Relaxed crystal structures

CuHS (P213), relaxed in r2SCAN:
{"group": "P2_13", "cell": {"a": 5.735}, "sites": [["Cu", "4a", 0.0804, 0.0804, 0.0804], ["H", "4a", 0.8551, 0.8551, 0.8551], ["S", "4a", 0.7171, 0.7171, 0.7171]]}

AgHS (P213), relaxed in r2SCAN:
{"group": "P2_13", "cell": {"a": 6.347}, "sites": [["Ag", "4a", 0.0774, 0.0774, 0.0774], ["H", "4a", 0.8441, 0.8441, 0.8441], ["S", "4a", 0.721, 0.721, 0.721]]}

SiHS (R-3), relaxed in r2SCAN:
{"group": "R-3", "cell": {"a": 15.972, "c": 6.212}, "sites": [["Si", "18f", 0.4198, 0.4365, 0.0007], ["H", "18f", 0.3642, 0.4455, 0.8204], ["S", "18f", 0.3648, 0.4501, 0.3064]]}

SiHS (I41), relaxed in r2SCAN:
{"group": "I4_1", "cell": {"a": 9.268, "c": 6.294}, "sites": [["Si", "8b", 0.9191, 0.0976, 0], ["H", "8b", 0.9258, 0.1946, 0.8129], ["S", "8b", 0.9871, 0.2046, 0.2843]]}

SiHS (R-3), relaxed in r2SCAN:
{"group": "R-3", "cell": {"a": 13.573, "c": 6.841}, "sites": [["Si", "18f", 0.2835, 0.1816, 0.0384], ["H", "18f", 0.3623, 0.2841, 0.9254], ["S", "18f", 0.1604, 0.2115, 0.1814]]}

BHS (P213), relaxed in PBE:
{"group": "P2_13", "cell": {"a": 5.11}, "sites": [["B", "4a", 0.1697, 0.1697, 0.1697], ["H", "4a", 0.3049, 0.3049, 0.3049], ["S", "4a", 0.6777, 0.6777, 0.6777]]}

BHS (P213), relaxed in r2SCAN:
{"group": "P2_13", "cell": {"a": 5.088}, "sites": [["B", "4a", 0.1705, 0.1705, 0.1705], ["H", "4a", 0.3054, 0.3054, 0.3054], ["S", "4a", 0.6781, 0.6781, 0.6781]]}

BHS (P3m1), relaxed in r2SCAN:
{"group": "P3m1", "cell": {"a": 3.05, "c": 5.051}, "sites": [["B", "1b", "1/3", "2/3", 0.175], ["H", "1b", "1/3", "2/3", 0.4109], ["S", "1c", "2/3", "1/3", 0.0162]]}

CuHS (P21/m), relaxed in r2SCAN:
{"group": "P2_1/m", "cell": {"a": 4.71, "b": 5.188, "c": 4.142, "beta": 90.38}, "sites": [["Cu", "2a", 0, 0, 0], ["S", "2e", 0.2574, 0.25, 0.3004], ["H", "2e", 0.4974, 0.25, 0.1192]]}

CuHS (P212121), relaxed in PBE:
{"group": "P2_12_12_1", "cell": {"a": 4.696, "b": 6.369, "c": 6.426}, "sites": [["Cu", "4a", 0.0947, 0.1439, 0.0651], ["H", "4a", 0.1544, 0.291, 0.6341], ["S", "4a", 0.2019, 0.8502, 0.2543]]}
